Relaxed structures from a DFT study of cyclo[C(CH3)CH2CH2CH2CH] adsorbed on Ru(0001)

They can include metastable forms and reference structures, such as a clean host or a free molecule. Learned potentials proposed many of the starting structures, and made any amorphous part.

A slab (C6H10Ru64), relaxed in rev-vdW-DF2 with the first 32 atoms held:
80
Lattice="10.8425 0 0 -5.4212 9.3898 0 0 0 25" pbc="T T F"
Ru 0 1.565 6
Ru 2.711 1.565 6
Ru 5.421 1.565 6
Ru 8.132 1.565 6
Ru -1.355 3.912 6
Ru 1.355 3.912 6
Ru 4.066 3.912 6
Ru 6.777 3.912 6
Ru -2.711 6.26 6
Ru 0 6.26 6
Ru 2.711 6.26 6
Ru 5.421 6.26 6
Ru -4.066 8.607 6
Ru -1.355 8.607 6
Ru 1.355 8.607 6
Ru 4.066 8.607 6
Ru 1.355 0.783 8.138
Ru 4.066 0.783 8.138
Ru 6.777 0.783 8.138
Ru 9.487 0.783 8.138
Ru 0 3.13 8.138
Ru 2.711 3.13 8.138
Ru 5.421 3.13 8.138
Ru 8.132 3.13 8.138
Ru -1.355 5.477 8.138
Ru 1.355 5.477 8.138
Ru 4.066 5.477 8.138
Ru 6.777 5.477 8.138
Ru -2.711 7.825 8.138
Ru 0 7.825 8.138
Ru 2.711 7.825 8.138
Ru 5.421 7.825 8.138
Ru -4.061 8.602 10.243
Ru 0.025 1.558 10.269
Ru 2.707 1.562 10.274
Ru 5.429 1.561 10.276
Ru 8.129 1.561 10.271
Ru -1.347 3.913 10.269
Ru 1.364 3.906 10.265
Ru 4.069 3.911 10.277
Ru 6.785 3.911 10.273
Ru -2.705 6.252 10.268
Ru 0.006 6.259 10.262
Ru 2.719 6.26 10.266
Ru 5.422 6.254 10.273
Ru -1.348 8.604 10.267
Ru 1.361 8.603 10.267
Ru 4.079 8.602 10.282
Ru 4.093 0.799 12.325
Ru 6.765 0.775 12.33
Ru 9.455 0.805 12.324
Ru 2.719 3.145 12.332
Ru 5.426 3.134 12.332
Ru 8.124 3.143 12.32
Ru 0.007 3.161 12.317
Ru 6.776 5.443 12.325
Ru -1.346 5.465 12.322
Ru 1.353 5.484 12.331
Ru 4.067 5.476 12.333
Ru -2.691 7.802 12.339
Ru 0.031 7.82 12.321
Ru 2.696 7.817 12.329
Ru 5.419 7.804 12.369
Ru 1.333 0.805 12.465
C -4.283 8.847 14.202
H -2.307 7.648 14.291
H 5.648 8.162 14.315
H 9.546 0.812 14.46
H 3.872 0.525 14.566
C 0.909 0.834 14.618
C -3.014 8.326 14.876
C -0.463 1.281 15.048
H -0.591 2.374 15.006
C 3.145 0.196 15.348
H 2.413 2.281 15.341
C 2.053 1.257 15.534
H -3.306 7.661 15.71
H 10.183 0.957 16.091
H 3.749 0.021 16.25
H 1.679 1.238 16.577

A slab (C6H10Ru64), relaxed in rev-vdW-DF2 with the first 32 atoms held:
80
Lattice="10.8425 0 0 -5.4212 9.3898 0 0 0 25" pbc="T T F"
Ru 0 1.565 6
Ru 2.711 1.565 6
Ru 5.421 1.565 6
Ru 8.132 1.565 6
Ru -1.355 3.912 6
Ru 1.355 3.912 6
Ru 4.066 3.912 6
Ru 6.777 3.912 6
Ru -2.711 6.26 6
Ru 0 6.26 6
Ru 2.711 6.26 6
Ru 5.421 6.26 6
Ru -4.066 8.607 6
Ru -1.355 8.607 6
Ru 1.355 8.607 6
Ru 4.066 8.607 6
Ru 1.355 0.783 8.138
Ru 4.066 0.783 8.138
Ru 6.777 0.783 8.138
Ru 9.487 0.783 8.138
Ru 0 3.13 8.138
Ru 2.711 3.13 8.138
Ru 5.421 3.13 8.138
Ru 8.132 3.13 8.138
Ru -1.355 5.477 8.138
Ru 1.355 5.477 8.138
Ru 4.066 5.477 8.138
Ru 6.777 5.477 8.138
Ru -2.711 7.825 8.138
Ru 0 7.825 8.138
Ru 2.711 7.825 8.138
Ru 5.421 7.825 8.138
Ru 0.006 1.565 10.277
Ru 2.72 1.558 10.262
Ru 5.424 1.563 10.278
Ru 8.144 1.56 10.274
Ru -1.345 3.906 10.269
Ru 1.362 3.909 10.262
Ru 4.073 3.911 10.263
Ru 6.783 3.9 10.274
Ru -2.703 6.26 10.253
Ru -0.003 6.259 10.269
Ru 2.72 6.257 10.268
Ru 5.423 6.257 10.267
Ru -4.053 8.595 10.272
Ru -1.356 8.598 10.261
Ru 1.362 8.597 10.276
Ru 4.068 8.604 10.274
Ru 1.354 0.827 12.332
Ru 4.096 0.791 12.318
Ru 6.783 0.783 12.332
Ru 9.476 0.79 12.329
Ru -0.004 3.145 12.329
Ru 2.72 3.149 12.322
Ru 5.413 3.115 12.326
Ru 8.145 3.097 12.323
Ru 6.775 5.447 12.335
Ru -1.325 5.472 12.326
Ru 1.361 5.474 12.33
Ru 4.035 5.46 12.324
Ru 0.012 7.825 12.328
Ru 2.705 7.82 12.333
Ru 5.41 7.817 12.362
Ru -2.724 7.855 12.465
C -3.984 7.328 14.209
H 6.841 5.021 14.299
H 5.806 7.761 14.327
H 1.373 0.736 14.446
H -1.663 5.526 14.554
C -2.913 8.231 14.611
C 7.066 5.972 14.885
C 2.194 0.25 15.041
H 3.074 0.912 15.013
C -2.311 5.985 15.343
H -0.894 7.68 15.318
C -1.956 7.466 15.521
H 6.354 5.883 15.726
H 1.797 0.254 16.077
H -2.143 5.378 16.244
H -2.155 7.78 16.565

A slab (C6H10Ru64), relaxed in rev-vdW-DF2 with the first 32 atoms held:
80
Lattice="10.8425 0 0 -5.4212 9.3898 0 0 0 25" pbc="T T F"
Ru 0 1.565 6
Ru 2.711 1.565 6
Ru 5.421 1.565 6
Ru 8.132 1.565 6
Ru -1.355 3.912 6
Ru 1.355 3.912 6
Ru 4.066 3.912 6
Ru 6.777 3.912 6
Ru -2.711 6.26 6
Ru 0 6.26 6
Ru 2.711 6.26 6
Ru 5.421 6.26 6
Ru -4.066 8.607 6
Ru -1.355 8.607 6
Ru 1.355 8.607 6
Ru 4.066 8.607 6
Ru 1.355 0.783 8.138
Ru 4.066 0.783 8.138
Ru 6.777 0.783 8.138
Ru 9.487 0.783 8.138
Ru 0 3.13 8.138
Ru 2.711 3.13 8.138
Ru 5.421 3.13 8.138
Ru 8.132 3.13 8.138
Ru -1.355 5.477 8.138
Ru 1.355 5.477 8.138
Ru 4.066 5.477 8.138
Ru 6.777 5.477 8.138
Ru -2.711 7.825 8.138
Ru 0 7.825 8.138
Ru 2.711 7.825 8.138
Ru 5.421 7.825 8.138
Ru 0.014 1.561 10.271
Ru 2.723 1.564 10.273
Ru 5.43 1.552 10.275
Ru 8.134 1.562 10.271
Ru -1.348 3.903 10.26
Ru 1.359 3.906 10.27
Ru 4.067 3.907 10.275
Ru 6.788 3.908 10.279
Ru -2.706 6.259 10.262
Ru 0.008 6.255 10.264
Ru 2.721 6.255 10.265
Ru 5.424 6.262 10.265
Ru -4.06 8.605 10.257
Ru -1.35 8.6 10.272
Ru 1.365 8.598 10.275
Ru 4.076 8.606 10.265
Ru 4.075 0.777 12.328
Ru 6.747 0.782 12.328
Ru 2.706 3.128 12.333
Ru 5.426 3.124 12.331
Ru 0.01 3.173 12.323
Ru 8.124 3.151 12.326
Ru 4.067 5.447 12.321
Ru -1.35 5.47 12.327
Ru 1.35 5.472 12.327
Ru 6.782 5.456 12.322
Ru -2.674 7.804 12.321
Ru -0.003 7.821 12.333
Ru 2.681 7.794 12.336
Ru 1.38 0.79 12.363
Ru 9.479 0.81 12.393
Ru 5.424 7.796 12.394
H 8.877 1.136 14.136
C -5.354 9.357 14.177
H 1.083 0.43 14.377
H 3.205 7.482 14.447
C 5.382 7.928 14.533
C 9.759 0.742 14.809
H -3.328 7.6 14.863
H 6.496 6.176 15.19
C 4.006 7.757 15.188
H -0.732 1.679 15.264
C 6.537 7.276 15.264
C 3.685 9.133 15.785
H 3.988 6.936 15.922
H 2.608 9.306 15.926
H -4.326 7.544 16.34
H 4.18 9.241 16.765

A slab (C6H10Ru64), relaxed in rev-vdW-DF2 with the first 32 atoms held:
80
Lattice="10.8425 0 0 -5.4212 9.3898 0 0 0 25" pbc="T T F"
Ru 0 1.565 6
Ru 2.711 1.565 6
Ru 5.421 1.565 6
Ru 8.132 1.565 6
Ru -1.355 3.912 6
Ru 1.355 3.912 6
Ru 4.066 3.912 6
Ru 6.777 3.912 6
Ru -2.711 6.26 6
Ru 0 6.26 6
Ru 2.711 6.26 6
Ru 5.421 6.26 6
Ru -4.066 8.607 6
Ru -1.355 8.607 6
Ru 1.355 8.607 6
Ru 4.066 8.607 6
Ru 1.355 0.783 8.138
Ru 4.066 0.783 8.138
Ru 6.777 0.783 8.138
Ru 9.487 0.783 8.138
Ru 0 3.13 8.138
Ru 2.711 3.13 8.138
Ru 5.421 3.13 8.138
Ru 8.132 3.13 8.138
Ru -1.355 5.477 8.138
Ru 1.355 5.477 8.138
Ru 4.066 5.477 8.138
Ru 6.777 5.477 8.138
Ru -2.711 7.825 8.138
Ru 0 7.825 8.138
Ru 2.711 7.825 8.138
Ru 5.421 7.825 8.138
Ru 2.719 1.561 10.242
Ru 0.006 1.563 10.268
Ru 5.422 1.558 10.281
Ru 8.14 1.561 10.268
Ru -1.348 3.907 10.276
Ru 1.374 3.908 10.272
Ru 4.055 3.907 10.27
Ru 6.794 3.909 10.271
Ru -2.706 6.26 10.272
Ru 0.012 6.26 10.278
Ru 2.717 6.253 10.265
Ru 5.427 6.258 10.271
Ru -4.058 8.6 10.267
Ru -1.342 8.6 10.274
Ru 1.361 8.608 10.266
Ru 4.075 8.606 10.261
Ru 1.34 0.76 12.341
Ru 6.798 0.775 12.328
Ru 9.463 0.776 12.322
Ru -0.016 3.147 12.325
Ru 8.15 3.123 12.33
Ru 5.463 3.152 12.324
Ru -1.353 5.481 12.33
Ru 1.356 5.493 12.33
Ru 4.069 5.508 12.319
Ru 6.795 5.492 12.321
Ru -2.704 7.79 12.324
Ru 0.009 7.822 12.334
Ru 2.717 7.832 12.331
Ru 5.419 7.813 12.322
Ru 4.073 0.764 12.366
Ru 2.742 3.152 12.468
C 2.939 1.803 14.198
H 0.958 0.618 14.301
H 3.848 1.109 14.307
H 5.39 3.135 14.45
H 0.219 2.894 14.578
C 3.182 3.176 14.618
C 1.671 1.291 14.883
C 4.561 3.611 15.041
H 4.698 4.703 15.004
H 1.696 4.636 15.349
C 0.945 2.558 15.358
C 2.047 3.609 15.54
H 1.966 0.627 15.716
H 4.762 3.28 16.082
H 0.344 2.388 16.262
H 2.427 3.587 16.58
